Relaxed surfaces of ZnGaAsTe (R3m)

Miller indices refer to the conventional cell with roughly a = 4.1 Å, c = 20.4 Å. A slab's termination, or an adsorbate's site, needn't be the most stable one. Unless it was free, the lattice is the bulk crystal's, which may come from another functional.

A (11-20) slab (7 As, 7 Ga, 7 Te and 7 Zn atoms), relaxed in r2SCAN+rVV10:
28
Lattice="7.1389 0 0 2.3796 6.8461 0 0 0 26.6249" pbc="T T F"
Te 4.783 5.758 6.759
As 7.232 2.547 7.033
Zn 0.278 0.211 7.502
Ga 5.065 3.327 7.727
Zn 5.847 6.744 8.98
Te 8.27 5.785 9.138
Ga 1.102 3.113 9.191
As 3.472 2.331 9.265
Te 4.709 5.754 11.178
Zn 9.452 6.808 11.234
As 7.092 2.384 11.271
Ga 4.706 3.072 11.302
As 3.489 2.34 13.312
Ga 1.127 3.11 13.312
Te 8.28 5.774 13.312
Zn 5.865 6.756 13.312
Ga 4.706 3.072 15.323
As 7.092 2.384 15.354
Te 4.709 5.754 15.447
Zn 9.452 6.808 15.391
As 3.472 2.331 17.36
Ga 1.102 3.113 17.434
Te 8.27 5.785 17.486
Zn 5.847 6.744 17.645
Ga 5.065 3.327 18.898
Zn 0.278 0.211 19.123
As 7.232 2.547 19.592
Te 4.783 5.758 19.866

A (01-18) slab (7 As, 7 Ga, 7 Te and 7 Zn atoms), relaxed in r2SCAN+rVV10 with the first 12 atoms held:
28
Lattice="4.1216 0 0 0 11.7248 0 0 0 26.9914" pbc="T T F"
Ga 0 0.034 11.298
Te 2.061 4.489 11.379
As 2.061 10.368 11.402
Zn 0 6.06 11.525
Ga 2.061 8.862 13.383
Te 0 1.591 13.463
As 0 7.471 13.487
Zn 2.061 3.162 13.609
Ga 0 5.964 15.467
Te 2.061 10.418 15.547
As 2.061 4.573 15.571
Zn 0 0.264 15.693
Te 2.061 10.285 6.872
As 2.061 4.218 7.172
Zn 0 11.565 7.658
Ga 0 5.358 7.822
Ga 2.061 2.869 9.242
Te 0 7.501 9.299
Zn 2.061 9.17 9.251
As 0 1.52 9.352
As 0 1.751 17.576
Ga 2.061 3.096 17.567
Te 0 7.513 17.675
Zn 2.061 9.167 17.905
Ga 0 11.642 19.17
Zn 0 5.562 19.312
As 2.061 10.555 19.889
Te 2.061 4.231 20.003

A (01-15) slab (6 As, 6 Ga, 6 Te and 6 Zn atoms), relaxed in r2SCAN+rVV10 with the first 10 atoms held:
24
Lattice="4.1216 0 0 2.0608 9.0698 0 0 0 29.3167" pbc="T T F"
As 4.122 8.548 11.409
Zn 2.061 4.383 12.519
Te 4.122 2.821 12.737
Ga 4.122 7.537 13.683
As 2.061 6.207 14.104
Zn 4.122 2.042 15.213
Te 2.061 0.479 15.432
Ga 2.061 5.195 16.377
As 4.122 3.866 16.798
Zn 4.122 8.77 17.907
Te 4.122 7.452 6.982
Zn 2.061 8.841 7.517
As 4.122 1.799 8.782
Ga 2.061 2.994 9.012
Zn 4.122 6.939 9.572
Te 2.061 5.342 10.023
Ga 4.122 0.777 11.108
Te 2.061 7.143 18.178
Ga 4.122 2.978 19.15
As 2.061 1.618 19.364
Zn 2.061 6.312 20.768
Te 4.122 4.67 21.132
Ga 2.061 0.101 21.284
As 2.061 8.275 22.212
